Relaxed surfaces of BeCdSi2P4 (I-42m)

Miller indices refer to the conventional cell with roughly a = 5.4 Å, c = 10.4 Å. A slab's termination, or an adsorbate's site, needn't be the most stable one. Unless it was free, the lattice is the bulk crystal's, which may come from another functional.

A (102) slab (6 Be, 6 Cd, 24 P and 12 Si atoms), relaxed in r2SCAN+rVV10:
48
Lattice="5.2641 0 0 0 15.0403 0 0 0 24.0334" pbc="T T F"
P 4.356 9.586 6.839
P 3.836 1.74 7.189
P 3.621 6.045 7.182
P 3.919 13.167 7.32
Cd 4.961 3.926 7.539
Be 5.06 11.395 7.704
Si 4.955 7.739 7.763
Si 4.959 0.037 7.864
Cd 2.813 9.528 8.894
P 1.549 0.173 9.044
Be 2.727 2.014 9.096
Si 2.686 5.756 9.224
P 1.259 11.484 9.191
Si 2.676 13.236 9.193
P 1.503 3.818 9.267
P 1.294 7.571 9.341
P 3.846 2.179 10.98
P 4.177 5.866 10.979
Cd 0.044 0.166 11.081
Si 0.077 3.899 11.078
Be 0.061 7.714 11.124
P 4.102 9.486 11.123
Si 0.057 11.395 11.136
P 3.88 13.163 11.131
P 1.248 7.856 12.902
Si 2.689 9.624 12.898
P 1.47 11.533 12.911
Be 2.693 13.305 12.909
Si 2.709 2.079 12.956
Cd 2.676 5.813 12.952
P 1.545 0.113 13.054
P 1.214 3.799 13.053
P 3.926 13.448 14.693
Si 0.054 0.222 14.809
P 4.135 2.16 14.767
Si 0.044 7.783 14.84
P 3.891 9.535 14.842
Be 0.095 3.964 14.937
P 4.181 5.806 14.989
Cd 0.181 11.491 15.139
Si 2.327 5.941 16.169
Be 2.428 9.624 16.329
Si 2.323 13.28 16.27
Cd 2.329 2.053 16.495
P 1.287 7.852 16.713
P 1.204 4.238 16.844
P 0.989 14.974 16.851
P 1.724 11.432 17.194

A (323) slab (8 Be, 8 Cd, 32 P and 16 Si atoms), relaxed in r2SCAN+rVV10 with the first 24 atoms held:
64
Lattice="9.9055 0 0 -4.4246 11.1131 0 0 0 24.8574" pbc="T T F"
Si 0.642 6.591 10.57
P -2.412 9.86 10.688
Be -2.912 7.772 10.908
Si 3.44 8.952 11.246
P 8.48 0.036 11.273
P 5.112 1.363 11.437
P 1.523 2.322 11.584
Cd -0.114 10.132 11.584
Si 0.756 0.199 11.922
P 7.608 3.468 12.04
Be 7.108 1.38 12.26
Si 3.554 2.56 12.598
P 4.17 4.757 12.625
P 0.802 6.084 12.789
Cd 0 3.74 12.936
P -2.787 7.044 12.936
Si 6.352 4.921 13.274
P 3.297 8.19 13.392
Be 2.798 6.101 13.612
Si -0.756 7.281 13.95
P -0.141 9.479 13.977
P -3.509 10.805 14.141
P 7.232 0.652 14.288
Cd 5.595 8.461 14.288
P 3.067 8.214 6.929
P -0.398 10.096 7.291
P -3.92 10.278 7.282
Si 1.76 6.555 7.561
Cd -0.6 7.514 7.692
P 5.766 0.246 7.776
Si 4.787 8.738 8.229
Be 1.599 9.227 8.246
P 2.756 1.886 8.401
P -0.614 3.006 8.593
P 5.843 3.841 8.625
Si -2.131 10.823 8.627
Cd 8.661 0.596 8.735
Si 4.867 1.865 9.196
P 1.938 5.201 9.386
Be 1.319 3.057 9.49
Si 7.786 4.068 9.778
P -1.56 6.408 9.796
Cd 4.351 5.209 10.085
P 4.979 7.695 10.183
P 1.431 8.699 10.271
Si 2.053 9.633 14.685
P 3.34 1.774 14.792
Be -1.606 10.781 15.034
Si 9.304 0.744 15.345
Cd 5.686 2.099 15.512
Si 1.976 3.357 15.503
P 6.409 4.446 15.489
P -0.174 3.035 15.553
P 2.826 5.354 15.737
Be -1.494 4.659 15.921
P -0.945 6.676 16.154
Si -2.605 8.159 16.626
Cd 1.465 7.221 16.765
P 5.254 7.518 16.813
P 2.137 9.565 16.903
Si 4.841 5.257 16.952
Be 4.208 9.317 17.085
P -2.293 10.285 17.075
P 5.491 10.958 17.355

A (001) slab (6 Be, 6 Cd, 24 P and 12 Si atoms), relaxed in r2SCAN+rVV10 with the first 20 atoms held:
48
Lattice="5.2641 0 0 0 10.5282 0 0 0 30.4914" pbc="T T F"
Cd 0 0 12.56
Be 2.632 2.632 12.56
Cd 0 5.264 12.56
Be 2.632 7.896 12.56
P 3.806 1.458 13.94
P 1.458 3.806 13.94
P 3.806 6.722 13.94
P 1.458 9.07 13.94
Si 2.632 0 15.246
Si 0 2.632 15.246
Si 2.632 5.264 15.246
Si 0 7.896 15.246
P 1.174 1.174 16.551
P 4.09 4.09 16.551
P 1.174 6.438 16.551
P 4.09 9.354 16.551
Be 0 0 17.931
Cd 2.632 2.632 17.931
Be 0 5.264 17.931
Cd 2.632 7.896 17.931
Cd 3.599 8.406 7.08
Be 4.99 10.256 7.816
P 3.901 1.377 8.437
P 1.337 9.193 8.532
P 0.817 4.458 8.556
P 4.439 6.079 8.635
Si 2.661 0.042 9.829
Si 5.174 2.675 9.832
Si 2.606 5.244 9.91
Si 0.089 7.85 9.905
P 1.418 1.482 11.129
P 3.835 9.058 11.144
P 3.765 3.801 11.213
P 1.511 6.714 11.235
P 4.131 1.168 19.278
P 1.121 4.082 19.256
P 4.062 6.426 19.347
P 1.214 9.379 19.362
Si 0.026 2.612 20.581
Si 2.543 5.219 20.586
Si 2.722 0.042 20.66
Si 5.236 7.939 20.663
P 1.815 1.826 21.935
P 3.457 3.446 21.856
P 1.295 6.562 21.96
P 3.996 9.274 22.054
Be 2.906 7.625 22.674
Cd 4.296 5.774 23.408

A (001) slab (3 Be, 3 Cd, 12 P and 6 Si atoms), relaxed in r2SCAN+rVV10 with the first 8 atoms held:
24
Lattice="5.2641 0 0 0 5.2641 0 0 0 29.1115" pbc="T T F"
Cd 0 0 12.56
Be 2.632 2.632 12.56
P 1.458 1.458 13.94
P 3.806 3.806 13.94
Si 2.632 0 15.246
Si 0 2.632 15.246
P 4.09 1.174 16.551
P 1.174 4.09 16.551
Cd 1.878 3.386 6.989
Be 0.274 4.99 7.667
P 1.291 1.282 8.517
P 3.982 3.974 8.517
Si 2.646 0.005 9.863
Si 5.259 2.618 9.863
P 3.818 1.446 11.18
P 1.445 3.819 11.17
Be 0 0 17.891
Cd 2.632 2.632 17.977
P 1.128 1.126 19.295
P 4.139 4.137 19.295
Si 0.002 2.631 20.593
Si 2.633 5.262 20.593
P 3.451 1.813 21.887
P 1.819 3.445 21.888

A (112) slab (4 Be, 4 Cd, 16 P and 8 Si atoms), relaxed in r2SCAN+rVV10 with the first 16 atoms held:
32
Lattice="6.5343 0 0 0 7.4446 0 0 0 24.4666" pbc="T T F"
P 2.309 3.722 10.249
P 5.4 1.66 10.372
P 5.4 5.784 10.372
P 2.08 0 10.58
Be 0 0 11.158
Si 3.267 1.861 11.158
Cd 0 3.722 11.158
Si 3.267 5.583 11.158
P 0.188 0 13.309
P 3.28 2.062 13.431
P 3.28 5.383 13.431
P 6.494 3.722 13.639
Cd 4.414 0 14.217
Si 1.147 1.861 14.217
Be 4.414 3.722 14.217
Si 1.147 5.583 14.217
P 4.835 0 6.93
P 0.869 2.626 7.203
P 4.237 3.722 7.223
P 0.869 4.818 7.203
Cd 2.603 0 8.066
Si 5.39 1.965 8.073
Si 5.39 5.48 8.073
Be 2.445 3.722 8.216
P 4.706 3.722 16.43
P 1.11 1.669 16.478
P 1.11 5.775 16.478
Be 2.293 0 16.82
P 4.381 0 16.807
Cd 2.338 3.722 17.007
Si 5.58 1.858 17.424
Si 5.58 5.586 17.424

A (213) slab (6 Be, 6 Cd, 24 P and 12 Si atoms), relaxed in r2SCAN+rVV10 with the first 18 atoms held:
48
Lattice="6.5343 0 0 2.1204 11.5784 0 0 0 26.3955" pbc="T T F"
P 1.159 4.17 11.124
Cd 2.293 1.973 11.337
Si 5.561 3.768 11.829
P 4.373 5.716 11.763
P 7.694 7.372 12.001
Be 2.293 5.563 12.321
P 4.602 9.393 12.428
Si 5.561 7.358 12.813
P 7.694 11.35 13.091
Cd 2.293 9.153 13.304
P 2.253 1.318 13.73
Si 5.561 10.948 13.796
P 5.573 2.974 13.968
Be 6.707 1.165 14.288
P 2.482 4.995 14.395
Si 3.44 2.96 14.78
P 5.573 6.951 15.058
Cd 6.707 4.755 15.271
P 3.167 2.261 7.407
P 6.464 3.252 7.714
P 3.121 4.387 7.917
P 6.931 6.775 8.277
Si 1.319 1.793 8.546
Be 4.689 2.94 8.701
Si 1.111 4.759 8.9
Cd 4.616 6.225 9.168
P 3.349 8.376 9.444
P 6.59 10.174 9.528
P 1.127 0.104 9.937
Si 7.701 8.195 9.869
Be 4.573 9.905 10.285
P 4.647 2.158 10.584
Si 5.542 0.079 10.829
Si 3.427 6.614 15.7
P 2.24 8.533 15.665
P 5.593 10.152 15.917
Be 6.726 8.335 16.313
P 0.461 0.554 16.48
Si 3.515 10.066 16.828
Cd 4.607 0.471 17.022
P 3.365 2.616 17.016
P 6.585 4.013 17.831
Be 4.473 4.215 17.773
P 3.326 5.99 17.914
Si 1.381 2.015 18.044
Si 7.59 5.935 18.1
P 6.867 7.905 18.518
Cd 4.354 8.301 18.532

A (103) slab (8 Be, 8 Cd, 32 P and 16 Si atoms), relaxed in r2SCAN+rVV10 with the first 22 atoms held:
64
Lattice="9.9055 0 0 2.7975 10.1498 0 0 0 26.2219" pbc="T T F"
P 5.85 5.066 11.15
P 7.249 10.141 11.15
Be 7.222 3.47 11.631
Be 8.621 8.545 11.631
P 9.218 4.137 12.111
P 10.617 9.212 12.111
Si 0.871 2.49 12.371
Si 2.269 7.565 12.371
P 2.902 3.443 12.79
P 4.3 8.518 12.79
Cd 4.425 1.511 13.111
Cd 5.823 6.586 13.111
P 6.722 2.39 13.432
P 8.121 7.465 13.432
Si 7.979 0.531 13.851
Si 9.377 5.606 13.851
P 10.161 1.147 14.11
P 11.559 6.222 14.11
Be 3.026 4.626 14.591
Be 4.425 9.701 14.591
P 3.623 0.219 15.072
P 5.022 5.294 15.072
P 6.747 5.302 7.444
P 5.578 0.358 7.476
Cd 6.301 9.269 7.629
P 11.489 8.812 7.847
P 10.072 3.719 7.856
Si 7.963 3.733 8.347
Si 9.426 8.732 8.414
Be 1.531 2.578 8.995
P 3.593 3.174 8.952
Be 2.8 7.558 8.984
P 4.866 8.039 9.148
Si 5.014 1.472 9.433
Si 6.431 6.315 9.351
P 7.124 2.247 9.865
Cd 10.016 5.254 9.924
P 8.493 7.288 9.871
Cd 8.618 0.218 9.954
P 0.983 1.188 10.475
P 2.362 6.231 10.521
Si 3.694 4.398 10.848
Si 5.085 9.532 10.92
Si 7.971 8.737 15.303
Si 6.527 3.617 15.373
P 8.605 4.522 15.711
P 10.018 9.613 15.737
Cd 10.072 2.554 16.257
Cd 11.439 7.591 16.306
P 3.892 8.546 16.349
P 2.482 3.535 16.358
Si 3.877 1.776 16.79
Si 5.189 6.665 16.867
P 7.42 7.341 17.081
Be 7.404 0.961 17.187
P 5.963 2.523 17.273
Be 8.97 5.864 17.271
Si 0.99 0.136 17.784
Si 2.57 5.222 17.892
P 9.162 1.267 18.324
P 10.66 6.288 18.407
Cd 6.756 9.129 18.584
P 2.808 1.106 18.738
P 4.414 5.956 18.781
